Relaxed structures from a DFT study of W on Al's site at the antiphase boundary on (112) in NiAl (Pm-3m)

They can include metastable forms and reference structures, such as a clean host or a free molecule. Learned potentials proposed many of the starting structures, and made any amorphous part.

A guest at one site (Al83Ni84W), relaxed in r2SCAN:
168
Lattice="8.1003 0 0 0 9.9208 0 -2.0251 -2.4997 24.6949" pbc="T T T"
Al 2.024 0.834 0.506
Al 6.076 0.833 0.507
Ni 2.025 3.314 0.511
Ni 6.074 3.315 0.512
Al 2.024 5.793 0.507
Al 6.076 5.793 0.508
Ni 2.026 8.274 0.51
Ni 6.074 8.274 0.509
Ni 0 1.656 1.677
Ni 4.05 1.656 1.675
Al 0.001 4.138 1.678
Al 4.05 4.136 1.676
Ni 0 6.619 1.679
Ni 4.05 6.615 1.676
Al 0 9.098 1.675
Al 4.05 9.097 1.674
Ni 2.028 0.002 2.843
Ni 6.072 0.001 2.843
Al 2.024 2.482 2.843
Al 6.077 2.481 2.843
Al 2.025 7.442 2.843
Al 6.076 7.441 2.843
Ni 2.027 4.965 2.851
Ni 6.074 4.962 2.85
Al 0 0.824 4.012
Al 4.05 0.825 4.013
Ni 0 3.301 4.014
Ni 4.05 3.299 4.009
Al 0 5.784 4.016
Al 4.051 5.783 4.014
Ni 0 8.261 4.007
Ni 4.051 8.263 4.005
Ni 2.026 1.653 5.181
Ni 6.075 1.651 5.182
Al 2.025 4.13 5.181
Al 6.075 4.129 5.182
Ni 2.03 6.608 5.182
Ni 6.07 6.609 5.183
Al 2.024 9.092 5.174
Al 6.077 9.092 5.174
Ni 0 -0.004 6.341
Ni 4.051 0.002 6.346
Al 0 2.473 6.36
Al 4.051 2.478 6.356
Ni 0 4.952 6.35
Ni 4.05 4.962 6.352
Al 0 7.435 6.351
Al 4.05 7.437 6.354
Al 2.026 0.829 7.515
Al 6.074 0.829 7.516
Ni 2.033 3.313 7.511
Ni 6.069 3.314 7.513
Al 2.026 5.788 7.515
Al 6.074 5.788 7.515
Ni 2.027 8.268 7.493
Ni 6.072 8.268 7.493
Al -0.001 -0.857 8.693
Al 4.05 -0.859 8.689
Ni 0 1.617 8.737
Ni 4.051 1.639 8.717
Al 0 4.103 8.695
Al 4.051 4.096 8.705
Ni 0 6.59 8.708
Ni 4.05 6.593 8.721
Ni 1.989 0.029 9.817
Ni 6.11 0.029 9.819
Ni 2.021 4.995 9.805
Ni 6.078 4.997 9.806
Al 2.025 7.5 9.825
Al 6.075 7.5 9.826
Al 2.026 2.533 9.86
Al 6.076 2.534 9.862
Al 4.049 0.645 10.96
Al 4.05 5.608 10.975
Al 0 5.667 10.981
W 0.001 0.76 11.101
Ni 4.05 3.128 11.115
Ni 0.004 3.212 11.111
Ni 0.001 8.142 11.105
Ni 4.049 8.067 11.094
Ni 2.042 -0.673 12.266
Ni 6.057 -0.677 12.266
Ni 2.03 4.313 12.269
Ni 6.072 4.309 12.268
Al 2.067 1.818 12.411
Al 6.034 1.814 12.412
Al 2.039 6.772 12.388
Al 6.062 6.77 12.388
Ni 0 2.43 13.549
Al 0 4.893 13.53
Al 4.051 4.912 13.539
Ni 0 7.395 13.545
Ni 4.051 7.456 13.547
Al -0.001 -0.071 13.567
Al 4.05 -0.033 13.551
Ni 4.051 2.464 13.589
Ni 2.025 5.813 14.645
Ni 6.076 5.812 14.646
Ni 2.037 0.849 14.682
Ni 6.062 0.848 14.683
Al 2.026 3.343 14.682
Al 6.075 3.342 14.682
Al 2.025 8.297 14.683
Al 6.075 8.296 14.683
Al 0 6.606 15.85
Al 4.05 6.618 15.847
Ni 0 -0.832 15.867
Ni 4.05 -0.828 15.877
Al 0 1.647 15.861
Al 4.05 1.659 15.873
Ni 0 4.106 15.854
Ni 4.05 4.137 15.87
Al 2.024 0.001 17.029
Al 6.076 -0.001 17.029
Ni 2.02 2.481 17.032
Ni 6.08 2.48 17.032
Al 2.022 4.966 17.012
Al 6.078 4.965 17.013
Ni 2.021 7.437 17.021
Ni 6.079 7.436 17.022
Al 0 -1.655 18.196
Al 4.05 -1.656 18.197
Ni 0 0.828 18.198
Ni 4.05 0.828 18.19
Al 0 3.308 18.196
Al 4.05 3.31 18.196
Ni 0 5.785 18.191
Ni 4.05 5.787 18.181
Ni 2.024 -0.823 19.373
Ni 6.076 -0.823 19.374
Al 2.026 1.655 19.364
Al 6.074 1.654 19.365
Ni 2.022 4.14 19.363
Ni 6.077 4.14 19.364
Al 2.025 6.616 19.358
Al 6.075 6.616 19.359
Al 0 0.001 20.532
Al 4.05 -0.001 20.531
Ni 0 2.479 20.53
Ni 4.05 2.48 20.526
Al -0.001 4.962 20.53
Al 4.05 4.96 20.527
Ni 0 7.443 20.533
Ni 4.05 7.437 20.53
Al 2.027 -1.658 21.701
Al 6.073 -1.659 21.701
Ni 2.024 0.822 21.701
Ni 6.075 0.821 21.7
Al 2.025 3.303 21.698
Al 6.075 3.302 21.698
Ni 2.025 5.784 21.697
Ni 6.075 5.784 21.698
Ni 0 -0.837 22.862
Ni 4.05 -0.834 22.866
Al -0.001 1.646 22.869
Al 4.051 1.645 22.867
Ni 0 4.126 22.862
Ni 4.05 4.124 22.864
Al 0 6.605 22.868
Al 4.05 6.605 22.868
Al 2.025 -0.01 24.036
Al 6.075 -0.01 24.037
Ni 2.025 2.468 24.033
Ni 6.075 2.469 24.034
Al 2.025 4.948 24.034
Al 6.075 4.949 24.035
Ni 2.025 7.429 24.035
Ni 6.076 7.43 24.033

A guest at one site (Al83Ni84W), relaxed in r2SCAN:
168
Lattice="8.1003 0 0 0 9.9208 0 -2.0251 -2.4997 24.6949" pbc="T T T"
Al 2.025 0.836 0.506
Al 6.075 0.837 0.505
Ni 2.025 3.315 0.511
Ni 6.075 3.318 0.508
Al 2.026 5.796 0.51
Al 6.075 5.796 0.505
Ni 2.025 8.279 0.515
Ni 6.075 8.276 0.508
Ni -0.003 1.662 1.674
Ni 4.053 1.663 1.675
Al 0.001 4.143 1.675
Al 4.049 4.143 1.675
Ni -0.002 6.624 1.68
Ni 4.052 6.625 1.681
Al 0 9.103 1.674
Al 4.05 9.103 1.674
Ni 2.025 0.004 2.844
Ni 6.076 0.014 2.841
Al 2.025 2.486 2.842
Al 6.075 2.491 2.843
Ni 6.075 4.969 2.844
Al 2.025 7.445 2.844
Al 6.076 7.45 2.843
Ni 2.025 4.965 2.855
Al 0 0.834 4.009
Al 4.05 0.834 4.01
Ni 0.002 3.309 4.01
Ni 4.048 3.31 4.01
Al 0.001 5.791 4.015
Al 4.05 5.792 4.015
Ni -0.002 8.271 4.009
Ni 4.054 8.27 4.009
Ni 2.025 1.655 5.173
Ni 6.075 1.673 5.181
Al 2.025 4.135 5.197
Al 6.076 4.15 5.176
Ni 2.025 6.619 5.181
Ni 6.076 6.632 5.18
Al 2.026 9.102 5.178
Al 6.075 9.111 5.173
Ni -0.002 0.007 6.336
Ni 4.053 0.007 6.337
Al 0.007 2.49 6.36
Al 4.044 2.49 6.359
Ni -0.004 4.977 6.351
Ni 4.054 4.976 6.351
Al 0 7.45 6.353
Al 4.05 7.45 6.353
Al 6.075 0.848 7.515
Al 2.025 0.852 7.512
Ni 6.075 3.336 7.495
Al 2.025 5.816 7.506
Al 6.075 5.811 7.518
Ni 2.025 8.284 7.505
Ni 6.076 8.292 7.497
Ni 2.025 3.33 7.589
Al -0.001 -0.832 8.691
Al 4.051 -0.832 8.691
Ni 0.009 1.662 8.737
Ni 4.04 1.664 8.736
Al -0.015 4.135 8.7
Al 4.066 4.135 8.7
Ni 0.002 6.625 8.723
Ni 4.048 6.625 8.723
Ni 6.076 0.037 9.807
Ni 2.025 0.076 9.797
Al 6.076 2.555 9.83
Ni 6.075 5.023 9.805
Ni 2.025 5.052 9.797
Al 2.025 7.546 9.848
Al 6.076 7.521 9.829
W 2.025 2.563 9.979
Al 0.002 0.675 10.995
Al 4.048 0.673 10.994
Al -0.01 5.639 10.988
Al 4.06 5.638 10.987
Ni -0.05 3.158 11.149
Ni 4.103 3.156 11.147
Ni -0.016 8.099 11.113
Ni 4.068 8.097 11.112
Ni 2.026 -0.681 12.247
Ni 2.027 4.262 12.226
Ni 6.074 -0.627 12.254
Ni 6.075 4.336 12.281
Al 6.075 1.829 12.398
Al 2.026 6.76 12.383
Al 6.074 6.794 12.389
Al 2.026 1.763 12.459
Al -0.003 -0.091 13.538
Al 4.052 -0.088 13.539
Al 0.002 4.876 13.534
Al 4.048 4.879 13.534
Ni -0.001 2.431 13.58
Ni 4.052 2.435 13.58
Ni 0.006 7.378 13.561
Ni 4.044 7.383 13.563
Ni 2.025 5.774 14.631
Ni 2.025 0.814 14.665
Ni 6.075 0.828 14.652
Al 2.025 3.316 14.692
Al 6.075 3.329 14.682
Ni 6.075 5.797 14.65
Al 2.024 8.272 14.674
Al 6.075 8.285 14.672
Ni 0.006 -0.849 15.868
Ni 4.043 -0.848 15.867
Al -0.001 1.632 15.862
Al 4.05 1.633 15.861
Ni 0.004 4.115 15.869
Ni 4.046 4.117 15.869
Al 0.002 6.595 15.851
Al 4.048 6.596 15.851
Al 2.024 -0.015 17.025
Al 6.075 -0.014 17.016
Ni 2.025 2.462 17.031
Ni 6.075 2.461 17.016
Al 2.025 4.949 17.017
Al 6.075 4.95 17.014
Ni 2.025 7.421 17.022
Ni 6.075 7.422 17.012
Al -0.001 -1.667 18.193
Al 4.05 -1.667 18.192
Ni -0.001 0.813 18.197
Ni 4.051 0.813 18.196
Al -0.002 3.294 18.194
Al 4.052 3.294 18.194
Ni 0.002 5.774 18.187
Ni 4.047 5.774 18.187
Ni 2.025 -0.83 19.372
Ni 6.075 -0.832 19.365
Al 2.025 1.645 19.362
Al 6.075 1.646 19.358
Ni 2.025 4.128 19.364
Ni 6.075 4.13 19.363
Al 2.024 6.606 19.359
Al 6.075 6.606 19.355
Al -0.002 -0.009 20.532
Al 4.052 -0.009 20.531
Ni -0.001 2.47 20.526
Ni 4.05 2.471 20.528
Al -0.001 4.951 20.528
Al 4.05 4.952 20.528
Ni -0.001 7.432 20.528
Ni 4.051 7.432 20.526
Al 2.025 -1.665 21.7
Al 6.075 -1.663 21.698
Ni 2.025 0.816 21.696
Ni 6.075 0.819 21.699
Al 2.024 3.296 21.698
Al 6.076 3.298 21.697
Ni 2.024 5.777 21.694
Ni 6.075 5.778 21.696
Ni 0.001 -0.839 22.862
Ni 4.051 -0.84 22.863
Al 0 1.642 22.868
Al 4.05 1.642 22.867
Ni 0 4.12 22.863
Ni 4.05 4.12 22.86
Al 0 6.601 22.868
Al 4.05 6.601 22.865
Al 2.024 -0.011 24.034
Al 6.076 -0.01 24.034
Ni 2.025 2.468 24.033
Ni 6.075 2.47 24.034
Al 2.024 4.948 24.034
Al 6.076 4.949 24.034
Ni 2.027 7.429 24.034
Ni 6.074 7.43 24.032

A guest at one site (Al83Ni84W), relaxed in r2SCAN:
168
Lattice="8.1003 0 0 0 9.9208 0 -2.0251 -2.4997 24.6949" pbc="T T T"
Al 2.024 0.835 0.502
Al 6.076 0.835 0.502
Ni 2.026 3.318 0.512
Ni 6.073 3.316 0.511
Al 2.025 5.795 0.505
Al 6.076 5.795 0.505
Ni 2.027 8.276 0.507
Ni 6.072 8.276 0.507
Ni 0 1.656 1.679
Ni 4.05 1.657 1.671
Al 0 4.137 1.675
Al 4.051 4.14 1.673
Ni 0 6.615 1.673
Ni 4.051 6.624 1.67
Al 0 9.097 1.672
Al 4.05 9.101 1.671
Ni 2.027 0.004 2.839
Ni 6.073 0.003 2.839
Al 2.025 2.482 2.84
Al 6.075 2.481 2.84
Ni 2.029 4.96 2.843
Ni 6.071 4.96 2.844
Al 2.023 7.441 2.84
Al 6.077 7.441 2.84
Al 0 0.825 4.014
Al 4.05 0.835 4.009
Ni 0 3.296 4.006
Ni 4.05 3.312 4.002
Al 0 5.785 4.012
Al 4.05 5.794 4.006
Ni 0 8.259 3.999
Ni 4.05 8.27 3.998
Ni 2.029 1.666 5.176
Ni 6.071 1.666 5.177
Al 2.025 4.14 5.174
Al 6.076 4.139 5.175
Ni 2.03 6.612 5.177
Ni 6.07 6.613 5.178
Al 2.025 9.101 5.173
Al 6.075 9.101 5.173
Ni 4.05 0.019 6.34
Ni 4.05 4.979 6.342
Ni -0.001 -0.004 6.375
Al 0 2.483 6.358
Al 4.05 2.49 6.358
Ni 0 4.958 6.352
Al 0 7.431 6.352
Al 4.049 7.449 6.351
Al 2.037 0.861 7.514
Al 6.063 0.859 7.515
Ni 2.031 3.34 7.502
Ni 6.069 3.339 7.502
Al 2.026 5.806 7.521
Al 6.074 5.804 7.522
Ni 2.024 8.298 7.509
Ni 6.075 8.294 7.509
W 0 -0.84 8.726
Al 4.051 -0.833 8.701
Ni 4.05 1.664 8.735
Al 0 4.117 8.7
Al 4.051 4.123 8.697
Ni 4.051 6.602 8.726
Ni 0.001 1.652 8.753
Ni -0.001 6.598 8.76
Ni 2.015 0.066 9.817
Ni 6.087 0.062 9.821
Al 2.033 2.57 9.844
Al 6.068 2.568 9.844
Ni 2.029 5.001 9.818
Ni 6.072 5 9.82
Al 2.058 7.508 9.851
Al 6.042 7.506 9.851
Al 0.001 0.703 11.039
Al 4.05 0.678 10.995
Al 0.001 5.627 11.012
Al 4.05 5.638 10.989
Ni 0 3.157 11.105
Ni 4.05 3.157 11.125
Ni 0 8.102 11.074
Ni 4.051 8.096 11.142
Ni 2.008 -0.647 12.263
Ni 6.093 -0.649 12.264
Ni 2.011 4.317 12.274
Ni 6.089 4.314 12.276
Al 2.048 1.829 12.397
Al 6.054 1.826 12.398
Al 2.035 6.777 12.404
Al 6.066 6.775 12.404
Al 4.05 -0.083 13.533
Ni 0 2.425 13.544
Al 4.05 4.881 13.536
Al 0 -0.077 13.562
Ni 4.051 2.432 13.586
Al 0 4.887 13.553
Ni 0 7.402 13.551
Ni 4.05 7.39 13.585
Ni 2.025 0.837 14.649
Ni 6.075 0.836 14.649
Al 2.021 3.328 14.679
Al 6.08 3.327 14.68
Ni 2.023 5.794 14.658
Ni 6.078 5.793 14.659
Al 2.024 8.288 14.681
Al 6.077 8.287 14.681
Ni 0 -0.842 15.878
Ni 4.05 -0.847 15.867
Al 0 1.643 15.851
Al 4.05 1.635 15.861
Ni 0 4.122 15.88
Ni 4.05 4.113 15.869
Al 0 6.604 15.854
Al 4.05 6.595 15.861
Al 2.026 -0.006 17.015
Al 6.074 -0.006 17.016
Ni 2.021 2.47 17.023
Ni 6.078 2.47 17.024
Al 2.026 4.954 17.019
Al 6.074 4.953 17.02
Ni 2.023 7.427 17.025
Ni 6.077 7.427 17.025
Al 0 -1.661 18.196
Al 4.05 -1.665 18.193
Ni 0 0.818 18.188
Ni 4.05 0.814 18.191
Al -0.001 3.298 18.197
Al 4.05 3.294 18.194
Ni 0 5.782 18.194
Ni 4.05 5.773 18.193
Ni 2.026 -0.83 19.364
Ni 6.074 -0.831 19.364
Al 2.025 1.646 19.359
Al 6.075 1.646 19.359
Ni 2.026 4.131 19.365
Ni 6.075 4.131 19.367
Al 2.027 6.607 19.36
Al 6.074 6.607 19.36
Al -0.001 -0.007 20.528
Al 4.051 -0.008 20.53
Ni 0 2.472 20.525
Ni 4.05 2.47 20.526
Al 0 4.952 20.53
Al 4.05 4.952 20.53
Ni 0 7.431 20.522
Ni 4.05 7.433 20.526
Al 2.025 -1.663 21.697
Al 6.075 -1.663 21.699
Ni 2.025 0.817 21.695
Ni 6.075 0.818 21.697
Al 2.025 3.295 21.697
Al 6.075 3.296 21.699
Ni 2.025 5.776 21.697
Ni 6.075 5.777 21.695
Ni 0 -0.839 22.86
Ni 4.05 -0.838 22.862
Al -0.001 1.641 22.865
Al 4.051 1.641 22.866
Ni 0.001 4.12 22.861
Ni 4.05 4.12 22.861
Al -0.001 6.603 22.864
Al 4.051 6.603 22.865
Al 2.024 -0.012 24.031
Al 6.076 -0.012 24.034
Ni 2.025 2.467 24.033
Ni 6.076 2.471 24.036
Al 2.025 4.948 24.03
Al 6.075 4.949 24.032
Ni 2.025 7.428 24.032
Ni 6.075 7.427 24.035

A guest at one site (Al83Ni84W), relaxed in r2SCAN:
168
Lattice="8.1003 0 0 0 9.9208 0 -2.0251 -2.4997 24.6949" pbc="T T T"
W 2.025 0.837 0.514
Al 6.075 0.837 0.509
Ni 2.025 3.316 0.517
Ni 6.075 3.331 0.516
Al 2.025 5.797 0.508
Al 6.075 5.798 0.509
Ni 2.024 8.28 0.514
Ni 6.075 8.265 0.511
Ni 0.005 1.664 1.687
Ni 4.046 1.666 1.686
Al -0.002 4.147 1.685
Al 4.052 4.149 1.685
Ni -0.003 6.616 1.685
Ni 4.054 6.616 1.684
Al -0.016 9.094 1.692
Al 4.067 9.095 1.691
Ni 2.026 0.014 2.857
Ni 6.076 0.013 2.87
Al 2.026 2.509 2.876
Al 6.076 2.497 2.862
Ni 2.025 4.99 2.857
Ni 6.076 4.974 2.862
Al 2.025 7.455 2.858
Al 6.075 7.455 2.853
Al -0.001 0.845 4.036
Al 4.052 0.845 4.035
Ni -0.007 3.329 4.031
Ni 4.058 3.329 4.031
Al 0 5.805 4.03
Al 4.051 5.806 4.029
Ni -0.005 8.275 4.032
Ni 4.055 8.275 4.031
Ni 2.026 1.682 5.212
Ni 6.076 1.676 5.209
Al 2.025 4.161 5.194
Al 6.076 4.156 5.199
Ni 2.026 6.645 5.197
Ni 6.076 6.635 5.2
Al 2.026 9.119 5.201
Al 6.075 9.114 5.195
Ni -0.002 0.03 6.375
Ni 4.053 0.03 6.375
Al 0.002 2.505 6.376
Al 4.049 2.505 6.376
Ni -0.003 4.993 6.368
Ni 4.054 4.993 6.367
Al 0 7.464 6.375
Al 4.051 7.464 6.375
Al 2.025 0.858 7.537
Al 6.076 0.856 7.537
Ni 2.026 3.343 7.519
Ni 6.075 3.334 7.522
Al 2.026 5.817 7.531
Al 6.075 5.816 7.533
Ni 2.026 8.299 7.515
Ni 6.076 8.303 7.52
Al 0.002 -0.836 8.713
Al 4.049 -0.835 8.713
Ni -0.002 1.657 8.739
Ni 4.053 1.657 8.74
Al 0 4.125 8.709
Al 4.051 4.125 8.709
Ni -0.001 6.615 8.735
Ni 4.052 6.616 8.735
Ni 2.025 0.057 9.818
Ni 6.075 0.057 9.82
Al 2.025 2.566 9.846
Al 6.076 2.569 9.85
Ni 2.025 5.012 9.815
Ni 6.076 5.018 9.818
Al 2.025 7.527 9.845
Al 6.076 7.529 9.846
Al 0.001 0.673 10.994
Al 4.049 0.673 10.995
Al 0.002 5.635 10.993
Al 4.049 5.634 10.993
Ni 0.001 3.143 11.113
Ni 4.05 3.143 11.113
Ni 0 8.101 11.11
Ni 4.052 8.099 11.111
Ni 2.026 -0.657 12.262
Ni 6.076 -0.656 12.266
Ni 2.025 4.304 12.265
Ni 6.075 4.303 12.266
Al 2.024 1.812 12.387
Al 6.076 1.811 12.388
Al 2.026 6.771 12.387
Al 6.075 6.771 12.385
Al 0.001 -0.084 13.534
Al 4.05 -0.086 13.534
Al 0 4.875 13.534
Al 4.05 4.873 13.534
Ni 0 2.428 13.562
Ni 4.05 2.425 13.559
Ni 0 7.388 13.557
Ni 4.051 7.386 13.56
Ni 2.025 0.827 14.64
Ni 6.075 0.828 14.641
Ni 2.026 5.787 14.641
Ni 6.075 5.786 14.64
Al 2.025 3.318 14.671
Al 6.076 3.318 14.672
Al 2.024 8.28 14.669
Al 6.076 8.28 14.669
Al 0 1.63 15.848
Al 4.05 1.628 15.845
Al 0 6.591 15.845
Al 4.05 6.588 15.844
Ni 0 -0.853 15.862
Ni 4.05 -0.855 15.861
Ni 0 4.111 15.864
Ni 4.05 4.104 15.863
Al 2.024 -0.016 17.004
Al 6.076 -0.016 17.004
Ni 2.027 2.459 17.015
Ni 6.073 2.458 17.015
Al 2.025 4.944 17.007
Al 6.075 4.943 17.007
Ni 2.027 7.418 17.009
Ni 6.072 7.418 17.009
Al 0 -1.675 18.181
Al 4.05 -1.674 18.182
Ni -0.001 0.806 18.183
Ni 4.05 0.803 18.177
Al 0 3.285 18.186
Al 4.05 3.286 18.186
Ni -0.001 5.763 18.177
Ni 4.05 5.77 18.176
Ni 2.027 -0.841 19.349
Ni 6.072 -0.841 19.349
Al 2.025 1.636 19.347
Al 6.075 1.636 19.347
Al 2.023 6.594 19.346
Al 6.077 6.594 19.346
Ni 2.029 4.117 19.355
Ni 6.071 4.118 19.356
Al -0.001 -0.018 20.515
Al 4.05 -0.012 20.518
Ni -0.001 2.456 20.518
Ni 4.05 2.466 20.517
Al 0 4.941 20.519
Al 4.049 4.946 20.515
Ni 0 7.42 20.505
Ni 4.05 7.426 20.508
Al 2.026 -1.671 21.682
Al 6.074 -1.671 21.683
Ni 2.03 0.816 21.682
Ni 6.07 0.816 21.682
Al 2.025 3.289 21.688
Al 6.075 3.289 21.688
Ni 2.032 5.763 21.682
Ni 6.067 5.763 21.682
Ni 4.05 -0.84 22.845
Al -0.001 6.584 22.842
Ni -0.001 -0.847 22.863
Al 0 1.636 22.859
Al 4.05 1.638 22.863
Ni 0 4.102 22.856
Ni 4.05 4.119 22.852
Al 4.049 6.597 22.855
Al 2.04 0 24.024
Al 6.059 -0.001 24.024
Ni 2.028 2.477 24.03
Ni 6.071 2.477 24.031
Al 2.026 4.947 24.029
Al 6.074 4.946 24.03
Ni 2.018 7.43 24.029
Ni 6.08 7.428 24.03

A guest at one site (Al83Ni84W), relaxed in r2SCAN:
168
Lattice="8.1003 0 0 0 9.9208 0 -2.0251 -2.4997 24.6949" pbc="T T T"
Al 2.009 0.828 0.521
Al 6.092 0.828 0.521
Ni 2.032 3.319 0.521
Ni 6.069 3.321 0.52
Al 2.024 5.802 0.516
Al 6.077 5.803 0.515
Ni 2.022 8.272 0.519
Ni 6.079 8.272 0.519
Ni 0.001 1.665 1.698
Ni 4.051 1.67 1.683
Al 0.001 4.15 1.692
Al 4.051 4.164 1.707
Ni 0.001 6.627 1.69
Ni 4.05 6.643 1.686
Al 0 9.109 1.684
Al 4.05 9.11 1.689
Ni 2.02 0.012 2.867
Ni 6.081 0.012 2.867
Al 2.024 2.497 2.865
Al 6.077 2.497 2.864
Ni 2.018 4.986 2.867
Ni 6.083 4.986 2.866
Al 2.025 7.458 2.859
Al 6.076 7.458 2.858
Al 0 0.84 4.031
Al 4.051 0.845 4.034
Ni 0 3.318 4.033
Ni 4.051 3.324 4.036
Al 0.001 5.803 4.033
Al 4.05 5.808 4.029
Ni 0 8.278 4.023
Ni 4.051 8.288 4.022
Ni 2.023 1.678 5.205
Ni 6.078 1.679 5.204
Al 2.027 4.16 5.196
Al 6.074 4.16 5.196
Ni 2.022 6.642 5.198
Ni 6.08 6.641 5.197
Al 2.025 9.119 5.195
Al 6.076 9.119 5.195
Ni 0 0.029 6.37
Ni 4.051 0.026 6.364
Al 0 2.499 6.376
Al 4.05 2.501 6.376
Ni 0 4.982 6.372
Ni 4.051 4.99 6.37
Al 0 7.46 6.371
Al 4.051 7.461 6.369
Al 2.026 0.852 7.535
Al 6.074 0.853 7.535
Ni 2.023 3.336 7.518
Ni 6.078 3.337 7.518
Al 2.025 5.814 7.532
Al 6.076 5.814 7.532
Ni 2.024 8.294 7.513
Ni 6.077 8.295 7.513
Al 0 -0.836 8.708
Al 4.05 -0.837 8.706
Ni 0 1.657 8.738
Ni 4.05 1.656 8.737
Al 0 4.124 8.711
Al 4.051 4.123 8.709
Ni 0 6.617 8.736
Ni 4.051 6.613 8.734
Ni 2.024 0.053 9.818
Ni 6.076 0.054 9.82
Al 2.026 2.565 9.846
Al 6.074 2.567 9.846
Ni 2.024 5.015 9.818
Ni 6.076 5.018 9.82
Al 2.026 7.527 9.844
Al 6.076 7.528 9.843
Al 0.001 0.673 10.991
Al 4.049 0.671 10.99
Al 0.001 5.635 10.994
Al 4.049 5.632 10.991
Ni 0.001 3.141 11.11
Ni 4.049 3.139 11.113
Ni 0.001 8.103 11.111
Ni 4.051 8.1 11.109
Ni 2.027 -0.658 12.264
Ni 6.074 -0.66 12.267
Ni 2.025 4.302 12.268
Ni 6.074 4.299 12.266
Al 2.026 1.81 12.387
Al 6.074 1.808 12.385
Al 2.026 6.77 12.386
Al 6.074 6.767 12.383
Al 0.001 -0.086 13.531
Al 4.049 -0.084 13.531
Al 0 4.874 13.533
Al 4.049 4.875 13.533
Ni -0.001 2.427 13.557
Ni 4.051 2.428 13.559
Ni -0.001 7.384 13.556
Ni 4.051 7.387 13.559
Ni 2.025 0.825 14.64
Ni 6.075 0.824 14.639
Ni 2.025 5.789 14.643
Ni 6.075 5.785 14.641
Al 2.025 3.318 14.67
Al 6.075 3.317 14.668
Al 2.025 8.279 14.668
Al 6.075 8.278 14.666
Al 0.001 1.628 15.841
Al 4.049 1.629 15.842
Al -0.001 6.588 15.844
Al 4.05 6.588 15.845
Ni -0.003 -0.856 15.859
Ni 4.052 -0.855 15.859
Ni -0.002 4.107 15.864
Ni 4.051 4.108 15.864
Al 2.025 -0.019 17.001
Al 6.075 -0.018 17.001
Ni 2.024 2.455 17.012
Ni 6.075 2.452 17.007
Al 2.025 4.94 17.007
Al 6.075 4.942 17.006
Ni 2.024 7.412 17.007
Ni 6.075 7.42 17.005
Al 0.001 -1.679 18.181
Al 4.048 -1.679 18.181
Ni -0.003 0.803 18.173
Ni 4.052 0.803 18.172
Al 0 3.283 18.182
Al 4.05 3.283 18.182
Ni -0.004 5.761 18.18
Ni 4.054 5.76 18.179
Ni 2.025 -0.842 19.341
Ni 6.075 -0.837 19.343
Al 2.025 1.636 19.342
Al 6.075 1.642 19.346
Al 2.025 6.594 19.348
Al 6.075 6.599 19.344
Ni 2.024 4.114 19.355
Ni 6.075 4.124 19.353
Al -0.002 -0.016 20.513
Al 4.051 -0.016 20.512
Ni -0.005 2.47 20.51
Ni 4.055 2.469 20.51
Al -0.001 4.944 20.519
Al 4.05 4.944 20.518
Ni -0.008 7.416 20.51
Ni 4.057 7.416 20.51
Al 2.025 -1.683 21.67
Al 6.074 -1.669 21.685
Ni 2.024 0.812 21.694
Ni 6.075 0.816 21.678
Al 2.025 3.292 21.688
Al 6.075 3.293 21.693
Ni 2.025 5.759 21.691
Ni 6.075 5.775 21.686
Ni 0.006 -0.84 22.856
Ni 4.043 -0.838 22.856
Al -0.017 1.653 22.856
Al 4.066 1.653 22.856
Ni -0.004 4.13 22.858
Ni 4.053 4.13 22.857
Al -0.002 6.599 22.862
Al 4.052 6.6 22.861
W 2.025 -0.009 24.036
Al 6.075 -0.009 24.036
Ni 2.025 2.469 24.037
Ni 6.075 2.484 24.039
Al 2.025 4.951 24.036
Al 6.075 4.951 24.036
Ni 2.025 7.433 24.035
Ni 6.076 7.418 24.033
